Relaxed structures from a DFT study of an O vacancy near the interface of amorphous Al2O3 on amorphous In3GaZn2O8

They can include metastable forms and reference structures, such as a clean host or a free molecule. Learned potentials proposed many of the starting structures, and made any amorphous part.

A periodic cell (Al52Ga10In30O157Zn20, charge +1, net moment 1 μB), relaxed in r2SCAN:
269
Lattice="11 0 0 0 11 0 0 0 26.1985" pbc="T T T"
O 7.525 9.497 0.249
O 0.299 10.058 0.208
In 8.203 3.532 0.441
O 5.503 7.167 0.597
In 2.528 3.751 0.689
Zn 3.582 0.344 0.775
Zn 6.942 0.263 0.826
O 9.2 5.193 1.018
Ga 5.706 5.286 1.077
In 3.436 7.463 1.106
O 1.291 7.733 1.148
In 9.378 9.102 1.083
O 5.963 3.189 1.171
O 3.833 5.225 1.435
In 0.07 6.027 1.428
Zn 0.022 2.406 1.638
O 9.154 2.229 1.714
O 3.254 9.676 1.735
O 3.27 2.031 1.918
Zn 1.318 9.715 1.961
O 1.003 3.977 2.27
O 5.84 0.116 2.426
O 9.443 7.492 2.411
O 0.844 0.782 2.567
O 8.842 10.516 2.577
Zn 8.449 5.735 2.739
In 5.309 2.116 2.815
O 6.513 5.657 2.763
O 3.914 7.271 3.164
Zn 4.118 5.205 3.441
Ga 10.308 0.08 3.531
Ga 2.321 1.528 3.479
Zn 8.858 2.726 3.546
O 0.562 6.508 3.616
O 0.239 9.434 3.64
In 4.272 9.454 3.57
O 7.147 1.969 3.947
O 9.431 4.505 4.021
Ga 10.192 7.735 4.128
O 4.704 3.538 4.215
O 6.145 8.925 4.205
In 7.257 10.7 4.155
O 3.555 0.378 4.273
In 0.638 4.434 4.328
Zn 2.299 7.127 4.306
O 10.036 1.506 4.611
In 6.418 6.897 4.595
O 2.643 5.293 4.834
O 1.762 2.577 4.885
O 8.542 7.133 5.017
O 2.946 8.721 5.23
Zn 1.177 9.49 5.385
In 6.315 2.882 5.64
O 8.853 10.163 5.569
O 6.851 4.999 5.689
O 10.851 8.094 5.908
O 6.347 0.486 5.993
Zn 4.312 0.495 6.051
In 8.957 4.995 6.074
In 3.147 3.888 6.191
O 0.103 4.839 6.32
O 5.148 6.928 6.279
In 9.156 1.042 6.483
Zn 1.179 1.588 6.524
O 4.515 2.369 6.613
O 8.135 2.953 6.756
In 8.885 8.415 6.858
O 1.196 10.657 6.869
Zn 0.391 6.564 7.078
In 3.881 8.256 7.135
Zn 5.863 5.48 7.327
O 10.618 1.965 7.531
O 4.298 10.301 7.621
O 2.121 2.844 7.731
O 9.364 6.433 7.666
O 1.786 7.758 7.882
O 7.165 8.738 7.993
In 6.431 10.757 8.01
O 4.173 4.714 8.077
Ga 0.935 9.47 8.222
O 8.358 0.55 8.395
In 3.997 2.545 8.697
O 10.178 9.159 8.798
O 5.95 1.711 8.915
In 7.787 2.774 8.859
O 6.833 4.822 8.923
In 0.379 3.029 9.091
O 4.37 8.029 9.25
Zn 8.64 5.602 9.26
O 9.449 3.858 9.721
Zn 2.286 7.502 9.828
O 1.81 9.657 9.848
In 6.561 8.157 9.916
In 3.946 10.117 9.866
O 3.242 1.089 10.001
In 4.82 5.204 10.05
In 9.27 0.076 10.182
O 6.07 10.202 10.214
Ga 10.163 8.05 10.342
O 10.84 1.369 10.413
O 1.814 3.736 10.401
O 8.508 7.201 10.424
O 0.536 6.906 10.636
Zn 1.476 0.438 10.66
O 4.63 3.249 10.716
Zn 5.963 1.655 10.914
O 7.96 1.683 10.89
O 3.207 6.303 11.067
O 6.024 6.482 11.165
Ga 2.994 2.732 11.547
O 9.863 9.513 11.527
In 9.268 2.954 11.855
In 1.429 5.305 11.855
O 3.746 9.521 11.994
Zn 7.884 6.388 12.152
O 2.109 1.269 12.321
In 4.496 7.468 12.299
O 10.825 4.055 12.489
O 5.308 1.214 12.665
O 8 4.544 12.664
O 6.269 8.559 12.678
Zn 5.551 10.335 12.71
O 2.888 4.059 12.833
O 10.028 1.411 13.309
Ga 9.948 8.948 13.298
O 8.727 7.546 13.521
Ga 0.849 1.428 13.604
In 2.478 9.482 13.632
O 0.648 8.372 13.732
O 3.41 7.549 14.007
O 0.976 5.648 14.085
Ga 5.889 1.996 14.19
O 5.633 3.855 14.223
Al 0.01 4.215 14.215
Al 7.419 4.183 14.271
Zn 3.8 4.442 14.371
O 7.693 2.414 14.486
In 7.173 8.559 14.56
O 1.313 10.935 14.578
O 0.984 2.858 14.745
O 6.366 10.491 14.65
O 9.409 9.914 14.815
Al 0.788 7.102 14.965
In 9.165 1.08 15.21
O 9.59 4.425 15.276
O 7.319 5.639 15.384
O 3.097 9.403 15.725
Al 3.655 7.654 15.84
O 5.25 1.572 15.927
O 4.059 5.785 15.874
O 10.238 7.264 15.87
O 5.655 7.681 15.927
Al 9.001 5.988 15.98
Al 6.158 0.078 16.277
O 3.042 3.541 16.262
O 1.947 6.925 16.258
Al 9.784 8.967 16.307
Al 1.84 10.529 16.26
Al 5.769 5.862 16.37
Al 1.28 2.633 16.502
O 8.097 8.455 16.623
O 10.441 2.039 16.701
Al 2.407 5.214 16.675
O 7.841 0.406 16.784
O 2.131 1.143 16.859
Al 4.564 2.883 16.936
O 0.301 9.732 16.938
O 0.714 4.326 17.033
Al 9.825 3.642 17.224
O 5.751 4.199 17.185
O 5.504 9.868 17.382
Al 6.535 8.308 17.453
O 8.935 5.228 17.602
O 8.067 2.932 17.768
O 3.893 7.765 17.871
O 6.628 6.407 17.982
Al 7.287 4.497 18.054
O 2.595 10.276 18.234
Al 7.922 1.278 18.314
Al 4.09 9.426 18.334
O 4.226 2.085 18.45
O 2.597 5.312 18.436
Al 2.586 1.157 18.689
Al 0.837 9.64 18.672
O 1.459 2.572 18.776
Al 2.721 6.978 18.933
Al 1.148 4.373 19.028
O 6.468 0.678 19.149
O 10.243 3.519 19.09
O 1.347 8.034 19.184
O 6.808 8.609 19.218
O 9.31 0.918 19.347
O 10.121 9.093 19.259
O 0.11 5.804 19.416
Al 10.884 1.867 19.471
O 0.746 0.213 19.552
Al 7.176 6.93 19.666
Al 9.552 5.043 19.823
Al 10.665 7.468 19.884
Al 5.08 1.627 19.963
O 8.866 6.723 19.978
O 4.521 9.407 20.136
Al 9.453 10.384 20.241
Al 6.352 10.077 20.257
O 3.346 0.941 20.386
O 3.443 6.777 20.545
O 5.955 6.319 20.819
O 1.798 4.324 20.882
O 5.915 2.946 20.974
O 7.937 10.242 21.049
O 0.394 1.932 21.237
Al 4.799 7.783 21.305
Al 0.896 0.221 21.448
O 5.552 0.441 21.365
Al 5.884 4.67 21.548
O 2.043 9.871 21.539
Al 3.758 10.537 21.458
O 9.763 4.655 21.553
Al 2.843 5.538 21.638
O 0.067 7.476 21.607
O 10.364 10.421 21.729
O 6.158 8.765 21.943
Al 1.3 3.121 22.078
Al 6.483 1.71 22.341
O 4.219 4.595 22.283
Al 1.637 8.207 22.387
Al 0.02 5.799 22.491
O 3.573 8.287 22.57
Al 7.505 9.612 22.645
O 8.133 2.337 22.706
O 1.792 6.348 22.781
O 7.103 4.88 22.872
O 2.667 2.421 23.031
Al 8.777 4.163 22.964
O 0.548 4.087 23.309
O 3.941 10.941 23.272
O 0.943 0.427 23.423
Al 10.394 10.04 23.434
O 6.941 0.107 23.535
O 8.919 8.937 23.476
Al 4.028 3.391 23.582
O 5.518 2.441 23.684
O 9.684 5.912 23.692
Al 2.581 0.838 23.871
O 0.683 8.83 23.854
O 4.963 6.458 24.016
Al 4.083 7.916 24.206
Al 8.556 1.603 24.289
Al 6.498 5.793 24.292
Al 9.173 7.408 24.41
Al 5.355 10.812 24.354
O 9.782 0.355 24.582
O 9.304 3.396 24.608
O 5.318 9.108 24.817
O 7.492 7.144 24.874
Al 0.042 3.842 24.97
O 3.943 3.385 25.344
O 2.752 8.032 25.333
Al 0.482 0.6 25.384
O 2.302 0.581 25.549
O 7.416 1.814 25.645
Al 5.64 2.597 25.611
O 6.523 4.621 25.605
Al 0.959 8.403 25.618
O 5.142 0.779 25.827
O 10.209 7.757 25.782
Al 6.484 8.246 25.849
O 0.424 2.327 25.864
O 0.979 4.957 25.963

A periodic cell (Al52Ga10In30O157Zn20, charge +2), relaxed in r2SCAN:
269
Lattice="11 0 0 0 11 0 0 0 26.1985" pbc="T T T"
O 0.257 10.017 0.212
O 7.494 9.463 0.296
In 8.165 3.522 0.421
O 5.383 7.089 0.375
In 2.47 3.732 0.706
Zn 3.536 0.336 0.783
Zn 6.945 0.246 0.872
O 9.123 5.201 0.976
Ga 5.642 5.258 1.042
In 3.386 7.44 1.112
O 1.26 7.706 1.133
In 9.367 9.086 1.084
O 5.953 3.209 1.175
O 3.78 5.209 1.439
In 0.014 6.008 1.415
O 9.114 2.227 1.701
Zn 10.982 2.374 1.652
O 3.22 9.657 1.727
O 3.24 2.027 1.92
Zn 1.286 9.707 1.956
O 0.944 3.962 2.269
O 5.808 0.113 2.447
O 9.42 7.466 2.391
O 0.814 0.761 2.577
O 8.807 10.523 2.559
O 6.461 5.721 2.699
Zn 8.397 5.727 2.716
In 5.275 2.117 2.819
O 3.924 7.273 3.146
Zn 4.103 5.212 3.439
Ga 2.287 1.523 3.48
Zn 8.834 2.745 3.53
In 4.263 9.477 3.549
Ga 10.259 0.069 3.553
O 0.546 6.501 3.597
O 0.191 9.418 3.612
O 7.124 1.986 3.929
O 9.396 4.528 4.003
Ga 10.172 7.719 4.106
O 4.689 3.55 4.214
O 6.122 8.945 4.221
In 7.236 10.717 4.155
O 3.552 0.401 4.263
In 0.612 4.435 4.327
Zn 2.286 7.126 4.273
O 10.016 1.534 4.595
In 6.389 6.913 4.574
O 2.618 5.299 4.824
O 1.745 2.587 4.876
O 8.515 7.152 4.996
O 2.921 8.734 5.176
Zn 1.15 9.489 5.343
O 8.872 10.201 5.525
In 6.31 2.901 5.629
O 6.832 5.016 5.67
O 10.834 8.094 5.883
Zn 4.306 0.531 6.036
O 6.355 0.525 5.992
In 8.931 5.027 6.062
In 3.142 3.896 6.175
O 5.104 6.915 6.237
O 0.068 4.845 6.316
In 9.135 1.076 6.47
Zn 1.171 1.591 6.511
O 4.521 2.392 6.623
O 8.125 2.987 6.761
In 8.88 8.443 6.814
O 1.21 10.66 6.817
Zn 0.37 6.572 7.069
In 3.853 8.272 7.066
Zn 5.833 5.488 7.308
O 10.62 1.915 7.55
O 4.298 10.32 7.588
O 2.111 2.854 7.705
O 9.338 6.467 7.652
O 1.765 7.783 7.838
O 7.135 8.787 7.893
In 6.415 10.809 8.006
O 4.164 4.728 8.085
Ga 0.905 9.491 8.172
O 8.337 0.58 8.392
In 3.979 2.582 8.703
O 10.151 9.208 8.77
In 7.773 2.807 8.861
O 6.812 4.896 8.936
O 5.938 1.734 8.958
In 0.369 3.048 9.068
O 4.359 8.023 9.153
Zn 8.66 5.627 9.267
O 9.445 3.88 9.69
In 6.536 8.092 9.746
Zn 2.293 7.544 9.778
O 1.784 9.687 9.792
In 3.904 10.122 9.78
O 3.241 1.105 9.99
In 4.823 5.252 10.056
In 9.284 0.115 10.162
O 6.044 10.11 10.223
O 1.845 3.761 10.332
Ga 10.156 8.101 10.317
O 10.841 1.409 10.425
O 8.499 7.252 10.399
Zn 1.47 0.453 10.644
O 0.53 6.947 10.56
O 4.618 3.297 10.736
O 7.963 1.724 10.897
Zn 5.974 1.851 10.981
O 3.227 6.369 11.033
O 6.019 6.589 11.182
Ga 2.955 2.757 11.535
O 9.883 9.553 11.523
In 1.451 5.37 11.747
In 9.276 2.977 11.874
O 3.708 9.498 11.907
Zn 7.886 6.52 12.172
O 2.108 1.266 12.311
In 4.502 7.505 12.332
Zn 5.609 10.323 12.257
O 10.875 4.072 12.382
O 7.965 4.622 12.552
O 5.405 1.127 12.668
O 2.863 4.115 12.776
O 6.196 8.667 12.902
Ga 9.999 9.009 13.305
O 10.043 1.458 13.354
Ga 0.855 1.401 13.615
O 8.716 7.658 13.557
In 2.555 9.545 13.65
O 0.693 8.444 13.755
O 1.042 5.742 13.939
O 3.433 7.609 14.034
O 5.53 3.696 14.085
Al 0.202 4.238 14.071
Al 7.212 4.191 14.058
Ga 5.993 1.797 14.255
O 7.728 2.535 14.419
Zn 3.757 4.314 14.369
In 7.251 8.852 14.633
O 1.397 10.969 14.63
O 1.174 2.898 14.652
Al 0.832 7.119 14.93
O 9.51 9.968 14.86
O 6.897 10.915 14.942
In 9.078 1.138 15.242
O 9.883 4.478 15.195
O 7.318 5.614 15.209
Al 9.026 5.918 15.737
O 10.234 7.242 15.839
O 3.179 9.435 15.768
O 4.126 5.821 15.87
Al 3.692 7.684 15.855
O 5.195 1.555 15.966
O 5.76 7.724 15.959
O 1.982 6.927 16.234
O 3.125 3.574 16.269
Al 5.836 5.894 16.283
Al 9.867 8.956 16.314
Al 1.897 10.529 16.321
Al 1.419 2.639 16.396
Al 6.341 0.345 16.581
O 10.531 2.126 16.568
Al 2.531 5.274 16.72
O 8.15 8.674 16.696
O 2.182 1.164 16.899
Al 4.593 2.862 16.975
Al 10.173 3.805 17.015
O 5.863 4.127 17.01
O 0.902 4.344 17.031
O 0.368 9.68 16.976
O 7.814 1.211 17.088
O 8.864 5.004 17.325
O 5.605 9.952 17.39
Al 6.586 8.391 17.459
Al 7.269 4.555 17.949
O 3.959 7.792 17.891
O 6.663 6.297 17.993
O 2.597 10.264 18.232
Al 4.143 9.483 18.299
O 4.239 2.093 18.517
O 2.7 5.352 18.495
Al 2.594 1.144 18.738
Al 0.88 9.564 18.717
Al 7.843 1.671 18.805
O 1.514 2.57 18.87
O 10.247 3.429 18.895
Al 1.278 4.359 19.062
Al 2.891 7.004 19.066
O 7.694 3.451 19.193
O 1.403 7.941 19.24
O 6.815 8.557 19.224
O 6.43 0.698 19.269
O 10.141 8.998 19.291
Al 10.907 1.843 19.449
O 0.083 5.667 19.397
O 0.718 0.176 19.528
O 9.304 0.953 19.473
Al 7.134 6.901 19.683
Al 9.546 4.795 19.824
O 8.789 6.439 19.856
Al 10.678 7.339 19.855
O 4.524 9.534 20.041
Al 4.996 1.547 20.073
Al 9.435 10.336 20.229
Al 6.291 10.01 20.298
O 3.288 0.892 20.46
O 3.571 6.701 20.695
O 6.034 6.118 20.839
O 1.813 4.299 20.924
O 7.914 10.193 21.04
O 5.792 2.838 21.106
O 0.368 1.906 21.233
Al 0.861 0.191 21.426
O 5.519 0.346 21.465
O 1.958 9.806 21.495
Al 3.718 10.374 21.481
Al 5.852 4.524 21.624
O 9.76 4.511 21.558
O 0.017 7.367 21.588
Al 2.837 5.481 21.724
O 10.334 10.382 21.723
Al 4.941 7.429 21.768
O 6.196 8.674 21.91
Al 1.277 3.072 22.091
Al 6.444 1.62 22.388
O 4.198 4.536 22.411
Al 1.588 8.179 22.371
Al 0.001 5.736 22.501
O 3.552 8.405 22.566
Al 7.506 9.581 22.645
O 8.087 2.278 22.724
O 1.785 6.35 22.809
O 7.083 4.795 22.905
Al 8.75 4.081 22.976
O 2.611 2.345 23.052
O 0.557 4.067 23.324
O 3.893 10.887 23.316
O 0.887 0.367 23.422
Al 10.382 10.021 23.431
O 5.087 6.697 23.543
O 8.91 8.902 23.478
O 6.957 0.064 23.581
Al 3.98 3.261 23.623
O 5.466 2.311 23.749
O 9.637 5.863 23.664
O 0.649 8.781 23.845
Al 2.519 0.758 23.877
Al 6.458 5.811 24.233
Al 4.056 8.027 24.208
Al 8.5 1.529 24.302
Al 9.155 7.366 24.397
Al 5.33 10.854 24.377
O 9.747 0.312 24.606
O 9.285 3.345 24.61
O 5.315 9.138 24.831
O 7.46 7.128 24.857
Al 0.017 3.803 24.977
O 2.73 7.981 25.319
Al 0.433 0.568 25.408
O 3.89 3.339 25.373
O 6.372 4.626 25.531
O 2.248 0.524 25.558
Al 5.598 2.571 25.646
Al 0.924 8.359 25.608
O 7.379 1.796 25.666
O 10.182 7.709 25.776
Al 6.471 8.242 25.84
O 5.117 0.76 25.888
O 0.406 2.298 25.877
O 0.931 4.938 25.963

A periodic cell (Al52Ga10In30O157Zn20, charge +2), relaxed in r2SCAN:
269
Lattice="11 0 0 0 11 0 0 0 26.1985" pbc="T T T"
O 0.306 10.051 0.217
O 7.534 9.501 0.255
In 8.203 3.532 0.457
O 5.491 7.151 0.557
In 2.532 3.742 0.705
Zn 3.601 0.336 0.778
Zn 6.966 0.268 0.841
O 9.204 5.192 1.015
Ga 5.705 5.279 1.08
In 3.439 7.456 1.107
O 1.302 7.728 1.149
In 9.387 9.101 1.088
O 5.979 3.188 1.177
O 3.835 5.218 1.44
In 0.074 6.025 1.434
Zn 0.023 2.403 1.65
O 9.156 2.219 1.717
O 3.259 9.668 1.734
O 3.274 2.023 1.92
Zn 1.324 9.712 1.968
O 1.002 3.973 2.278
O 5.84 0.115 2.424
O 9.443 7.489 2.408
O 0.844 0.776 2.571
O 8.837 10.517 2.578
Zn 8.45 5.735 2.737
In 5.309 2.113 2.816
O 6.515 5.664 2.755
O 3.921 7.264 3.166
Zn 4.108 5.199 3.445
Ga 10.304 0.079 3.532
Ga 2.322 1.522 3.48
Zn 8.858 2.719 3.55
O 0.556 6.503 3.618
O 0.229 9.428 3.635
In 4.271 9.452 3.57
O 7.146 1.964 3.95
O 9.424 4.5 4.02
Ga 10.185 7.731 4.127
O 4.696 3.533 4.217
O 6.14 8.926 4.211
In 7.252 10.698 4.155
O 3.557 0.375 4.274
In 0.628 4.43 4.333
Zn 2.296 7.121 4.294
O 10.029 1.498 4.621
In 6.406 6.895 4.587
O 2.631 5.289 4.835
O 1.754 2.571 4.882
O 8.532 7.125 5.012
O 2.936 8.717 5.22
Zn 1.167 9.484 5.374
In 6.31 2.882 5.637
O 8.841 10.158 5.573
O 6.84 4.995 5.689
O 10.838 8.089 5.909
Zn 4.313 0.496 6.048
O 6.349 0.49 6.002
In 8.943 4.997 6.07
In 3.136 3.874 6.181
O 0.084 4.827 6.328
O 5.142 6.925 6.273
In 9.129 1.034 6.487
Zn 1.161 1.574 6.51
O 4.514 2.367 6.618
O 8.124 2.952 6.766
In 8.868 8.408 6.846
O 1.195 10.645 6.86
Zn 0.376 6.555 7.076
In 3.856 8.244 7.115
Zn 5.842 5.47 7.319
O 10.607 1.919 7.54
O 4.294 10.297 7.621
O 2.105 2.831 7.718
O 9.342 6.434 7.67
O 1.763 7.753 7.875
O 7.146 8.75 7.976
In 6.419 10.765 8.017
O 4.151 4.712 8.072
Ga 0.894 9.458 8.201
O 8.336 0.556 8.419
In 3.978 2.547 8.69
O 10.144 9.158 8.803
O 5.925 1.697 8.948
In 7.762 2.771 8.861
O 6.803 4.833 8.936
In 0.352 3.016 9.072
O 4.347 8.004 9.218
Zn 8.625 5.594 9.26
O 9.427 3.852 9.723
Zn 2.253 7.511 9.821
O 1.78 9.658 9.822
In 3.905 10.115 9.817
In 6.525 8.101 9.851
O 3.209 1.101 10.008
In 4.784 5.226 10.039
In 9.235 0.077 10.211
Ga 10.123 8.039 10.334
O 6.036 10.132 10.262
O 10.805 1.371 10.436
O 1.781 3.71 10.383
O 8.47 7.18 10.441
Zn 1.434 0.421 10.641
O 0.506 6.906 10.621
O 4.596 3.274 10.712
O 7.935 1.706 10.919
Zn 5.952 1.801 10.956
O 3.18 6.312 11.064
O 5.979 6.502 11.187
Ga 2.957 2.683 11.514
O 9.783 9.478 11.546
In 1.424 5.298 11.813
In 9.254 2.983 11.86
O 3.71 9.499 11.933
Zn 7.826 6.405 12.18
O 2.089 1.205 12.323
In 4.455 7.478 12.318
Zn 5.591 10.319 12.391
O 10.783 4.133 12.478
O 5.299 1.161 12.639
O 7.931 4.553 12.7
O 2.829 4.006 12.797
O 6.228 8.569 12.758
O 10.011 1.448 13.319
Ga 9.924 8.897 13.308
Ga 0.829 1.424 13.595
O 8.677 7.492 13.628
In 2.48 9.57 13.602
O 0.653 8.397 13.684
O 3.339 7.621 14.002
O 1.058 5.651 14.103
Ga 5.909 1.783 14.235
O 5.549 3.693 14.204
Al 7.275 4.096 14.242
Al 0.057 4.239 14.189
Zn 3.739 4.292 14.359
O 7.676 2.39 14.532
In 7.175 8.722 14.573
O 1.285 10.952 14.605
O 1 2.862 14.723
O 6.438 10.671 14.707
O 9.391 9.916 14.807
Al 0.852 7.141 14.922
In 9.179 1.099 15.23
O 9.686 4.467 15.274
O 7.298 5.405 15.584
O 3.113 9.452 15.727
O 3.989 5.811 15.784
O 10.293 7.311 15.826
Al 3.619 7.7 15.816
Al 9.065 6.035 15.872
O 5.669 7.67 15.908
O 5.245 1.561 16.014
O 3.025 3.55 16.245
O 1.935 6.982 16.286
Al 9.806 8.981 16.302
Al 1.844 10.55 16.274
Al 6.211 0.125 16.387
Al 5.629 5.898 16.373
Al 1.295 2.64 16.476
Al 2.395 5.249 16.644
O 8.114 8.446 16.609
O 10.453 2.089 16.707
O 7.904 0.454 16.852
O 2.136 1.161 16.881
Al 4.524 2.882 16.953
O 0.304 9.757 16.957
O 0.755 4.338 17.056
Al 9.93 3.733 17.205
O 5.643 4.234 17.163
Al 6.556 8.29 17.44
O 5.537 9.847 17.387
Al 7.348 4.599 17.49
O 9.02 5.3 17.534
O 8.037 3.041 17.82
O 3.927 7.764 17.862
O 6.651 6.355 17.975
O 2.609 10.286 18.246
Al 4.106 9.43 18.331
Al 7.934 1.369 18.355
O 2.656 5.323 18.409
O 4.205 2.119 18.488
Al 2.595 1.165 18.715
Al 0.855 9.65 18.683
O 1.471 2.578 18.816
Al 2.761 6.981 18.939
Al 1.25 4.372 19.044
O 6.464 0.706 19.125
O 10.245 3.536 19.087
O 1.388 8.048 19.198
O 6.829 8.589 19.204
O 10.132 9.073 19.279
O 9.312 0.962 19.38
O 0.204 5.813 19.437
Al 10.894 1.885 19.49
O 0.733 0.216 19.564
Al 7.171 6.925 19.654
Al 9.704 5.028 19.878
Al 10.73 7.474 19.889
Al 5.086 1.643 19.977
O 8.834 6.571 19.953
O 4.543 9.406 20.129
Al 6.36 10.081 20.24
Al 9.471 10.399 20.238
O 3.354 0.935 20.406
O 3.481 6.76 20.554
O 5.989 6.243 20.791
O 1.837 4.318 20.892
O 5.962 2.968 20.972
O 7.946 10.237 21.027
O 0.398 1.943 21.254
Al 4.825 7.758 21.331
O 5.576 0.448 21.356
Al 0.896 0.228 21.467
O 2.038 9.869 21.533
Al 3.763 10.518 21.462
O 9.805 4.623 21.585
Al 5.866 4.653 21.62
O 0.062 7.465 21.617
Al 2.86 5.54 21.662
O 10.361 10.427 21.737
O 6.196 8.73 21.92
Al 1.318 3.121 22.095
O 4.208 4.572 22.317
Al 6.509 1.7 22.352
Al 1.645 8.222 22.396
Al 0.048 5.804 22.538
O 3.587 8.318 22.56
Al 7.522 9.608 22.632
O 8.153 2.34 22.72
O 1.813 6.37 22.787
O 7.124 4.879 22.891
O 2.669 2.398 23.042
Al 8.795 4.165 22.995
O 0.594 4.105 23.331
O 3.958 10.936 23.268
O 0.95 0.417 23.423
Al 10.4 10.043 23.444
O 6.95 0.1 23.521
O 8.928 8.936 23.476
Al 4.024 3.36 23.606
O 5.529 2.436 23.682
O 9.686 5.911 23.7
Al 2.588 0.812 23.875
O 5.004 6.495 23.911
O 0.69 8.829 23.858
Al 4.099 7.929 24.199
Al 8.585 1.613 24.304
Al 6.508 5.806 24.301
Al 9.179 7.411 24.419
Al 5.372 10.817 24.357
O 9.797 0.356 24.597
O 9.334 3.393 24.62
O 5.333 9.113 24.815
O 7.503 7.146 24.89
Al 0.07 3.836 24.989
O 2.763 8.019 25.323
Al 0.496 0.592 25.404
O 3.95 3.372 25.359
O 2.314 0.552 25.551
O 7.429 1.819 25.644
Al 5.653 2.596 25.618
O 6.511 4.621 25.601
Al 0.971 8.398 25.623
O 5.157 0.781 25.829
O 10.222 7.755 25.785
O 0.454 2.322 25.877
Al 6.493 8.253 25.855
O 0.994 4.96 25.975
